Relaxed structures from a DFT study of MoH2Cp2 adsorbed on Mo(110) precovered with 11.4 H per nm²

They can include metastable forms and reference structures, such as a clean host or a free molecule. Learned potentials proposed many of the starting structures, and made any amorphous part.

A slab (C10H32Mo101), relaxed in rev-vdW-DF2 with the first 50 atoms held:
143
Lattice="13.6343 0 0 -4.5448 12.8545 0 0 0 25" pbc="T T F"
Mo 0 0 6
Mo 2.727 0 6
Mo 5.454 0 6
Mo 8.181 0 6
Mo 10.907 0 6
Mo -0.909 2.571 6
Mo 1.818 2.571 6
Mo 4.545 2.571 6
Mo 7.272 2.571 6
Mo 9.998 2.571 6
Mo -1.818 5.142 6
Mo 0.909 5.142 6
Mo 3.636 5.142 6
Mo 6.363 5.142 6
Mo 9.089 5.142 6
Mo -2.727 7.713 6
Mo 0 7.713 6
Mo 2.727 7.713 6
Mo 5.454 7.713 6
Mo 8.181 7.713 6
Mo -3.636 10.284 6
Mo -0.909 10.284 6
Mo 1.818 10.284 6
Mo 4.545 10.284 6
Mo 7.272 10.284 6
Mo 0.909 1.286 8.226
Mo 3.636 1.286 8.226
Mo 6.363 1.286 8.226
Mo 9.089 1.286 8.226
Mo 11.816 1.286 8.226
Mo 0 3.856 8.226
Mo 2.727 3.856 8.226
Mo 5.454 3.856 8.226
Mo 8.181 3.856 8.226
Mo 10.907 3.856 8.226
Mo -0.909 6.427 8.226
Mo 1.818 6.427 8.226
Mo 4.545 6.427 8.226
Mo 7.272 6.427 8.226
Mo 9.999 6.427 8.226
Mo -1.818 8.998 8.226
Mo 0.909 8.998 8.226
Mo 3.636 8.998 8.226
Mo 6.363 8.998 8.226
Mo 9.089 8.998 8.226
Mo -2.727 11.569 8.226
Mo 0 11.569 8.226
Mo 2.727 11.569 8.226
Mo 5.454 11.569 8.226
Mo 8.181 11.569 8.226
Mo 7.27 2.55 10.433
Mo -0.907 2.574 10.444
Mo 1.823 2.567 10.45
Mo 4.547 2.557 10.444
Mo 0.912 5.139 10.442
Mo 3.638 5.132 10.447
Mo -2.71 7.716 10.437
Mo 0.015 7.708 10.447
Mo 2.741 7.708 10.45
Mo 5.47 7.698 10.444
Mo 1.833 10.278 10.449
Mo 7.287 10.278 10.447
Mo 0.912 12.84 10.445
Mo 6.374 12.85 10.449
Mo 0.004 0.002 10.456
Mo 9.996 2.574 10.461
Mo 6.368 5.122 10.455
Mo 9.083 5.151 10.471
Mo 11.799 5.156 10.474
Mo 8.216 7.69 10.461
Mo -3.633 10.282 10.454
Mo -0.903 10.283 10.458
Mo 4.562 10.275 10.454
Mo -1.816 12.852 10.451
Mo 3.646 12.852 10.451
Mo 6.402 1.229 12.625
Mo 9.105 1.237 12.6
Mo 0.936 1.26 12.635
Mo 3.669 1.253 12.638
Mo 11.823 1.278 12.649
Mo 0.004 3.832 12.616
Mo 2.761 3.821 12.634
Mo 5.483 3.787 12.613
Mo 10.883 3.842 12.617
Mo -0.846 6.423 12.604
Mo 1.878 6.399 12.63
Mo 4.599 6.389 12.635
Mo -1.743 9.016 12.577
Mo 0.985 8.987 12.647
Mo 3.694 8.963 12.649
Mo 6.421 8.957 12.609
Mo 9.142 8.985 12.581
Mo 2.77 11.518 12.645
Mo 5.5 11.536 12.638
Mo 0.045 11.553 12.649
Mo 8.213 3.849 12.686
Mo 7.311 6.391 12.695
Mo -2.685 11.543 12.658
Mo 8.225 11.548 12.652
Mo 10.064 6.466 12.774
H 7.67 0.337 13.73
H 2.216 0.363 13.733
H 4.949 0.363 13.742
H 10.396 0.371 13.728
H 13.113 0.366 13.73
H 6.769 2.842 13.663
H 1.287 2.94 13.712
H 4.017 2.928 13.747
H 12.178 2.951 13.715
H 0.432 5.495 13.674
H 3.143 5.497 13.728
H 5.852 5.458 13.704
H 5.001 8.045 13.729
H -0.458 8.113 13.687
H 2.245 8.06 13.741
H 4.06 10.63 13.737
H 6.785 10.616 13.723
H 9.497 10.625 13.74
H -1.403 10.651 13.741
H 1.316 10.654 13.754
H 8.63 7.021 14.033
H -2.304 6.965 14.147
H 9.587 3.716 14.175
Mo 8.879 5.306 14.858
C 10.844 6.378 15.102
H -1.354 4.625 15.356
H 6.661 3.294 15.701
C -1.694 5.59 15.725
H 10.049 8.399 15.788
H 6.094 5.931 15.942
C 10.717 7.561 15.989
C 7.314 4.054 16.117
C 7.014 5.442 16.247
H 9.12 2.869 16.738
C 8.6 3.823 16.7
C 8.112 6.06 16.925
C -1.278 6.225 16.867
C -2.024 7.449 17.022
C 9.083 5.056 17.205
H 8.194 7.112 17.182
H -0.521 5.858 17.559
H 10.052 5.219 17.669
H -1.895 8.165 17.833

A slab (C10H32Mo101), relaxed in rev-vdW-DF2 with the first 50 atoms held:
143
Lattice="13.6343 0 0 -4.5448 12.8545 0 0 0 25" pbc="T T F"
Mo 0 0 6
Mo 2.727 0 6
Mo 5.454 0 6
Mo 8.181 0 6
Mo 10.907 0 6
Mo -0.909 2.571 6
Mo 1.818 2.571 6
Mo 4.545 2.571 6
Mo 7.272 2.571 6
Mo 9.998 2.571 6
Mo -1.818 5.142 6
Mo 0.909 5.142 6
Mo 3.636 5.142 6
Mo 6.363 5.142 6
Mo 9.089 5.142 6
Mo -2.727 7.713 6
Mo 0 7.713 6
Mo 2.727 7.713 6
Mo 5.454 7.713 6
Mo 8.181 7.713 6
Mo -3.636 10.284 6
Mo -0.909 10.284 6
Mo 1.818 10.284 6
Mo 4.545 10.284 6
Mo 7.272 10.284 6
Mo 0.909 1.286 8.226
Mo 3.636 1.286 8.226
Mo 6.363 1.286 8.226
Mo 9.089 1.286 8.226
Mo 11.816 1.286 8.226
Mo 0 3.856 8.226
Mo 2.727 3.856 8.226
Mo 5.454 3.856 8.226
Mo 8.181 3.856 8.226
Mo 10.907 3.856 8.226
Mo -0.909 6.427 8.226
Mo 1.818 6.427 8.226
Mo 4.545 6.427 8.226
Mo 7.272 6.427 8.226
Mo 9.999 6.427 8.226
Mo -1.818 8.998 8.226
Mo 0.909 8.998 8.226
Mo 3.636 8.998 8.226
Mo 6.363 8.998 8.226
Mo 9.089 8.998 8.226
Mo -2.727 11.569 8.226
Mo 0 11.569 8.226
Mo 2.727 11.569 8.226
Mo 5.454 11.569 8.226
Mo 8.181 11.569 8.226
Mo 0.02 0.014 10.417
Mo -0.899 2.575 10.444
Mo 1.826 2.578 10.447
Mo 4.552 2.558 10.443
Mo 7.282 2.56 10.446
Mo -1.812 5.137 10.448
Mo 3.637 5.122 10.433
Mo -2.726 7.708 10.441
Mo 2.736 7.704 10.449
Mo 5.459 7.691 10.444
Mo -3.628 10.284 10.443
Mo -0.9 10.278 10.449
Mo 1.829 10.277 10.447
Mo -1.81 12.848 10.448
Mo 0.921 12.846 10.45
Mo 10.011 2.57 10.452
Mo 0.913 5.143 10.451
Mo 6.372 5.132 10.452
Mo 9.081 5.144 10.459
Mo 0.006 7.709 10.45
Mo 8.155 7.72 10.495
Mo 4.58 10.257 10.482
Mo 7.272 10.277 10.466
Mo 3.658 12.838 10.453
Mo 6.383 12.85 10.453
Mo 6.421 1.239 12.642
Mo 0.945 1.278 12.573
Mo 3.709 1.276 12.64
Mo 9.147 1.254 12.627
Mo 11.901 1.269 12.616
Mo 0.039 3.828 12.643
Mo 5.487 3.765 12.624
Mo 8.221 3.834 12.638
Mo 10.953 3.843 12.64
Mo 4.54 6.313 12.571
Mo -0.873 6.419 12.637
Mo 1.843 6.392 12.647
Mo 10.025 6.423 12.62
Mo 3.655 8.949 12.606
Mo -1.798 9.008 12.634
Mo 0.95 8.965 12.637
Mo 9.145 9.012 12.647
Mo 0.045 11.536 12.633
Mo 2.784 11.544 12.631
Mo -2.692 11.593 12.615
Mo 8.265 11.594 12.58
Mo 2.774 3.836 12.658
Mo 7.309 6.438 12.729
Mo 5.538 11.549 12.739
Mo 6.407 8.954 12.793
H 4.906 7.898 13.526
H 5.858 5.372 13.599
H 4.957 0.345 13.734
H 7.708 0.337 13.734
H 2.224 0.393 13.699
H 10.422 0.401 13.736
H 1.329 2.914 13.712
H 6.786 2.914 13.733
H 9.499 2.916 13.715
H 12.229 2.942 13.75
H 0.396 5.492 13.727
H 8.611 5.454 13.723
H 11.302 5.524 13.719
H -0.522 8.085 13.722
H 2.211 8.065 13.739
H 10.413 8.075 13.706
H -1.434 10.648 13.727
H 1.327 10.645 13.721
H 4.048 10.628 13.701
H 4.02 2.931 13.774
H 3.098 5.502 13.768
H 8.772 9.254 14.497
H 5.938 11.147 14.561
Mo 7.648 10.607 14.809
C 6.49 8.813 15.025
H 8.081 7.235 15.08
C 7.009 7.443 15.065
H 12.685 0.695 15.618
C 5.193 8.735 15.638
H -3.31 11.95 15.579
C 6.049 6.628 15.745
H 4.509 9.577 15.744
H 6.177 5.571 15.976
C 9.356 11.703 16.005
C 8.207 12.546 16.029
C 4.946 7.421 16.083
H 4.034 7.074 16.567
C 9.031 10.499 16.711
C 7.177 11.86 16.749
H 9.697 9.655 16.868
H 6.176 12.239 16.939
C 7.695 10.61 17.184
H 7.147 9.848 17.732

A slab (C10H32Mo101), relaxed in rev-vdW-DF2 with the first 50 atoms held:
143
Lattice="13.6343 0 0 -4.5448 12.8545 0 0 0 25" pbc="T T F"
Mo 0 0 6
Mo 2.727 0 6
Mo 5.454 0 6
Mo 8.181 0 6
Mo 10.907 0 6
Mo -0.909 2.571 6
Mo 1.818 2.571 6
Mo 4.545 2.571 6
Mo 7.272 2.571 6
Mo 9.998 2.571 6
Mo -1.818 5.142 6
Mo 0.909 5.142 6
Mo 3.636 5.142 6
Mo 6.363 5.142 6
Mo 9.089 5.142 6
Mo -2.727 7.713 6
Mo 0 7.713 6
Mo 2.727 7.713 6
Mo 5.454 7.713 6
Mo 8.181 7.713 6
Mo -3.636 10.284 6
Mo -0.909 10.284 6
Mo 1.818 10.284 6
Mo 4.545 10.284 6
Mo 7.272 10.284 6
Mo 0.909 1.286 8.226
Mo 3.636 1.286 8.226
Mo 6.363 1.286 8.226
Mo 9.089 1.286 8.226
Mo 11.816 1.286 8.226
Mo 0 3.856 8.226
Mo 2.727 3.856 8.226
Mo 5.454 3.856 8.226
Mo 8.181 3.856 8.226
Mo 10.907 3.856 8.226
Mo -0.909 6.427 8.226
Mo 1.818 6.427 8.226
Mo 4.545 6.427 8.226
Mo 7.272 6.427 8.226
Mo 9.999 6.427 8.226
Mo -1.818 8.998 8.226
Mo 0.909 8.998 8.226
Mo 3.636 8.998 8.226
Mo 6.363 8.998 8.226
Mo 9.089 8.998 8.226
Mo -2.727 11.569 8.226
Mo 0 11.569 8.226
Mo 2.727 11.569 8.226
Mo 5.454 11.569 8.226
Mo 8.181 11.569 8.226
Mo 10.918 0.002 10.448
Mo 7.269 2.549 10.429
Mo -0.907 2.576 10.442
Mo 1.823 2.567 10.45
Mo 4.545 2.553 10.436
Mo 0.909 5.141 10.446
Mo 3.632 5.132 10.447
Mo -2.712 7.713 10.437
Mo 5.468 7.697 10.442
Mo 7.282 10.293 10.434
Mo 0.912 12.837 10.445
Mo 0.005 0.004 10.456
Mo 9.992 2.576 10.46
Mo 6.372 5.126 10.465
Mo 9.08 5.148 10.476
Mo 11.798 5.158 10.472
Mo 0.015 7.707 10.45
Mo 2.744 7.703 10.45
Mo 8.211 7.687 10.471
Mo -3.634 10.281 10.452
Mo -0.904 10.281 10.459
Mo 1.839 10.272 10.451
Mo 4.567 10.278 10.451
Mo -1.818 12.85 10.45
Mo 3.645 12.851 10.452
Mo 6.402 1.224 12.628
Mo 9.107 1.235 12.591
Mo 0.936 1.26 12.631
Mo 3.669 1.256 12.637
Mo 11.82 1.279 12.648
Mo 0.004 3.832 12.613
Mo 2.757 3.826 12.639
Mo 5.471 3.758 12.601
Mo 10.886 3.841 12.618
Mo -0.854 6.42 12.611
Mo 1.887 6.407 12.641
Mo 4.59 6.378 12.644
Mo -1.746 9.015 12.581
Mo 0.98 8.99 12.649
Mo 3.687 8.969 12.629
Mo 6.418 8.993 12.597
Mo 9.151 8.995 12.571
Mo 0.042 11.548 12.646
Mo 8.222 11.553 12.65
Mo 8.203 3.855 12.69
Mo 7.276 6.427 12.731
Mo -2.69 11.542 12.659
Mo 2.766 11.523 12.651
Mo 5.495 11.523 12.653
Mo 10.043 6.46 12.769
H 7.677 0.335 13.735
H 2.221 0.361 13.727
H 4.946 0.361 13.74
H 10.395 0.372 13.724
H 13.113 0.37 13.729
H 6.752 2.849 13.669
H 1.279 2.935 13.714
H 12.177 2.955 13.718
H 5.836 5.352 13.667
H 0.443 5.493 13.664
H 5.911 7.484 13.716
H -0.454 8.111 13.69
H 2.251 8.073 13.747
H 4.049 10.621 13.748
H 9.493 10.638 13.742
H -1.41 10.652 13.744
H 4.002 2.925 13.756
H 3.132 5.518 13.759
H 6.776 10.627 13.75
H 1.311 10.656 13.758
H 8.612 6.941 14.072
H -2.328 7.024 14.11
H 9.62 3.667 14.152
Mo 8.929 5.239 14.861
C 10.841 6.407 15.074
H -1.282 4.72 15.336
H 7.069 2.938 15.748
C -1.649 5.681 15.687
H 9.96 8.396 15.747
H 6.069 5.451 15.918
C 10.675 7.597 15.945
C 7.582 3.807 16.147
C 7.054 5.128 16.244
C 8.887 3.808 16.739
H 9.558 2.955 16.811
C -1.235 6.361 16.805
C 8.028 5.937 16.908
C -2.033 7.551 16.954
H 7.937 6.998 17.126
C 9.149 5.117 17.216
H -0.446 6.043 17.486
H 10.074 5.451 17.679
H -1.916 8.29 17.746

A slab (C10H32Mo101), relaxed in rev-vdW-DF2 with the first 50 atoms held:
143
Lattice="13.6343 0 0 -4.5448 12.8545 0 0 0 25" pbc="T T F"
Mo 0 0 6
Mo 2.727 0 6
Mo 5.454 0 6
Mo 8.181 0 6
Mo 10.907 0 6
Mo -0.909 2.571 6
Mo 1.818 2.571 6
Mo 4.545 2.571 6
Mo 7.272 2.571 6
Mo 9.998 2.571 6
Mo -1.818 5.142 6
Mo 0.909 5.142 6
Mo 3.636 5.142 6
Mo 6.363 5.142 6
Mo 9.089 5.142 6
Mo -2.727 7.713 6
Mo 0 7.713 6
Mo 2.727 7.713 6
Mo 5.454 7.713 6
Mo 8.181 7.713 6
Mo -3.636 10.284 6
Mo -0.909 10.284 6
Mo 1.818 10.284 6
Mo 4.545 10.284 6
Mo 7.272 10.284 6
Mo 0.909 1.286 8.226
Mo 3.636 1.286 8.226
Mo 6.363 1.286 8.226
Mo 9.089 1.286 8.226
Mo 11.816 1.286 8.226
Mo 0 3.856 8.226
Mo 2.727 3.856 8.226
Mo 5.454 3.856 8.226
Mo 8.181 3.856 8.226
Mo 10.907 3.856 8.226
Mo -0.909 6.427 8.226
Mo 1.818 6.427 8.226
Mo 4.545 6.427 8.226
Mo 7.272 6.427 8.226
Mo 9.999 6.427 8.226
Mo -1.818 8.998 8.226
Mo 0.909 8.998 8.226
Mo 3.636 8.998 8.226
Mo 6.363 8.998 8.226
Mo 9.089 8.998 8.226
Mo -2.727 11.569 8.226
Mo 0 11.569 8.226
Mo 2.727 11.569 8.226
Mo 5.454 11.569 8.226
Mo 8.181 11.569 8.226
Mo 0.007 0.004 10.437
Mo 10.925 0.011 10.434
Mo -0.894 2.573 10.446
Mo 7.294 2.585 10.42
Mo -1.815 5.141 10.449
Mo 0.909 5.127 10.448
Mo 3.639 5.137 10.448
Mo 6.37 5.139 10.437
Mo 9.093 5.147 10.446
Mo 2.721 7.699 10.438
Mo -0.905 10.25 10.422
Mo -1.796 12.841 10.448
Mo 0.936 12.84 10.449
Mo 8.205 0.006 10.461
Mo 1.846 2.544 10.454
Mo 4.564 2.557 10.453
Mo 10.011 2.57 10.461
Mo 0.011 7.701 10.474
Mo 5.427 7.714 10.469
Mo 8.176 7.719 10.457
Mo 10.905 7.705 10.453
Mo 1.84 10.268 10.473
Mo 4.526 10.298 10.503
Mo 7.257 10.293 10.453
Mo 9.997 10.27 10.456
Mo 0.967 1.236 12.641
Mo 6.403 1.248 12.608
Mo 9.176 1.3 12.604
Mo 0.041 3.823 12.625
Mo 2.783 3.77 12.63
Mo 5.511 3.849 12.602
Mo 10.957 3.844 12.64
Mo 8.242 3.861 12.626
Mo 4.54 6.377 12.601
Mo 7.259 6.414 12.642
Mo 10.022 6.417 12.631
Mo -1.825 8.932 12.644
Mo 0.922 8.922 12.597
Mo -2.668 11.527 12.59
Mo 0.057 11.55 12.601
Mo 8.245 11.598 12.61
Mo 3.742 1.208 12.738
Mo 11.882 1.264 12.651
Mo 1.824 6.317 12.656
Mo -0.86 6.395 12.668
Mo 3.615 8.95 12.741
Mo 6.331 8.98 12.655
Mo 9.09 8.991 12.674
Mo 5.472 11.593 12.703
Mo 2.755 11.578 12.776
H 6.828 2.949 13.649
H 3.13 7.332 13.645
H 7.607 10.075 13.56
H -1.388 10.564 13.632
H 10.442 0.439 13.742
H 1.332 2.894 13.709
H 12.231 2.926 13.732
H 4.056 2.954 13.745
H 9.491 2.969 13.749
H 3.006 5.31 13.743
H 5.829 5.523 13.734
H 8.559 5.522 13.719
H 11.296 5.511 13.731
H 7.56 7.975 13.733
H 9.572 10.736 13.692
H 2.194 0.338 13.754
H 13.126 0.4 13.781
H 0.372 5.496 13.791
H -0.54 8.078 13.766
H 10.361 8.082 13.768
H 5.048 8.742 14.165
H 3.067 9.333 14.516
C 1.1 11.268 14.633
C 6.981 0.377 14.663
C 5.557 0.801 14.717
C 0.186 12.434 14.718
Mo 4.562 10.382 14.819
C 2.5 11.751 14.919
H 7.746 1.001 15.136
H 0.807 10.321 15.103
H 5.272 1.666 15.32
H -0.72 12.372 15.324
H 7.214 11.918 15.484
H 7.253 9.228 15.765
H 2.819 11.466 15.933
C 6.45 11.311 15.964
C 6.48 9.897 16.131
C 5.272 11.796 16.595
H 4.967 12.839 16.646
C 5.328 9.504 16.874
H 5.067 8.488 17.157
C 4.586 10.679 17.173
H 3.668 10.716 17.756

A slab (C10H32Mo101), relaxed in rev-vdW-DF2 with the first 50 atoms held:
143
Lattice="13.6343 0 0 -4.5448 12.8545 0 0 0 25" pbc="T T F"
Mo 0 0 6
Mo 2.727 0 6
Mo 5.454 0 6
Mo 8.181 0 6
Mo 10.907 0 6
Mo -0.909 2.571 6
Mo 1.818 2.571 6
Mo 4.545 2.571 6
Mo 7.272 2.571 6
Mo 9.998 2.571 6
Mo -1.818 5.142 6
Mo 0.909 5.142 6
Mo 3.636 5.142 6
Mo 6.363 5.142 6
Mo 9.089 5.142 6
Mo -2.727 7.713 6
Mo 0 7.713 6
Mo 2.727 7.713 6
Mo 5.454 7.713 6
Mo 8.181 7.713 6
Mo -3.636 10.284 6
Mo -0.909 10.284 6
Mo 1.818 10.284 6
Mo 4.545 10.284 6
Mo 7.272 10.284 6
Mo 0.909 1.286 8.226
Mo 3.636 1.286 8.226
Mo 6.363 1.286 8.226
Mo 9.089 1.286 8.226
Mo 11.816 1.286 8.226
Mo 0 3.856 8.226
Mo 2.727 3.856 8.226
Mo 5.454 3.856 8.226
Mo 8.181 3.856 8.226
Mo 10.907 3.856 8.226
Mo -0.909 6.427 8.226
Mo 1.818 6.427 8.226
Mo 4.545 6.427 8.226
Mo 7.272 6.427 8.226
Mo 9.999 6.427 8.226
Mo -1.818 8.998 8.226
Mo 0.909 8.998 8.226
Mo 3.636 8.998 8.226
Mo 6.363 8.998 8.226
Mo 9.089 8.998 8.226
Mo -2.727 11.569 8.226
Mo 0 11.569 8.226
Mo 2.727 11.569 8.226
Mo 5.454 11.569 8.226
Mo 8.181 11.569 8.226
Mo 0.011 0.007 10.437
Mo 10.925 0.01 10.435
Mo -0.893 2.572 10.448
Mo 7.295 2.583 10.421
Mo -1.812 5.137 10.446
Mo 0.914 5.122 10.444
Mo 3.639 5.138 10.45
Mo 6.372 5.141 10.436
Mo 9.095 5.145 10.448
Mo 2.721 7.698 10.435
Mo 10.904 7.704 10.45
Mo -0.911 10.256 10.418
Mo -1.795 12.842 10.448
Mo 8.206 0.001 10.461
Mo 1.851 2.549 10.464
Mo 4.565 2.558 10.458
Mo 10.012 2.568 10.462
Mo 0.005 7.704 10.464
Mo 5.43 7.716 10.46
Mo 8.18 7.719 10.455
Mo 1.836 10.266 10.477
Mo 4.529 10.287 10.513
Mo 7.26 10.293 10.452
Mo 9.997 10.271 10.454
Mo 0.938 12.837 10.45
Mo 0.973 1.238 12.642
Mo 6.408 1.241 12.615
Mo 9.177 1.293 12.605
Mo 0.05 3.819 12.622
Mo 5.515 3.836 12.604
Mo 10.956 3.836 12.644
Mo 8.246 3.857 12.626
Mo 1.834 6.329 12.637
Mo 4.556 6.385 12.589
Mo 7.271 6.413 12.639
Mo 10.024 6.416 12.632
Mo -1.815 8.929 12.635
Mo 0.913 8.903 12.596
Mo -2.663 11.531 12.593
Mo 0.068 11.55 12.607
Mo 8.253 11.602 12.609
Mo 3.742 1.213 12.729
Mo 11.886 1.267 12.655
Mo 2.793 3.802 12.651
Mo -0.88 6.387 12.652
Mo 6.341 8.971 12.657
Mo 9.091 8.99 12.669
Mo 5.485 11.587 12.696
Mo 3.618 8.942 12.757
Mo 2.766 11.565 12.782
H 7.615 10.073 13.554
H -1.382 10.567 13.63
H 10.446 0.427 13.736
H 1.343 2.903 13.712
H 6.835 2.944 13.653
H 12.237 2.932 13.735
H 3.107 5.459 13.741
H 5.839 5.512 13.714
H 8.564 5.517 13.721
H 11.293 5.503 13.733
H 2.135 7.916 13.692
H 7.564 7.969 13.739
H 9.58 10.729 13.688
H 2.204 0.339 13.752
H 13.127 0.401 13.785
H 4.064 2.953 13.753
H 9.493 2.965 13.751
H 0.389 5.481 13.751
H -0.556 8.066 13.764
H 10.361 8.084 13.761
H 5.068 8.681 14.161
H 3.174 9.315 14.588
C 1.124 11.263 14.637
C 7.015 0.362 14.67
C 5.596 0.795 14.729
C 0.217 12.434 14.724
Mo 4.631 10.352 14.814
C 2.527 11.736 14.926
H 7.789 0.984 15.133
H 0.823 10.316 15.101
H 5.316 1.664 15.328
H -0.69 12.377 15.328
H 7.203 12.012 15.525
H 7.378 9.322 15.74
H 2.853 11.441 15.933
C 6.472 11.356 15.989
C 6.57 9.941 16.116
C 5.269 11.763 16.627
H 4.909 12.787 16.703
C 5.437 9.472 16.845
H 5.228 8.437 17.103
C 4.635 10.6 17.172
H 3.714 10.577 17.75
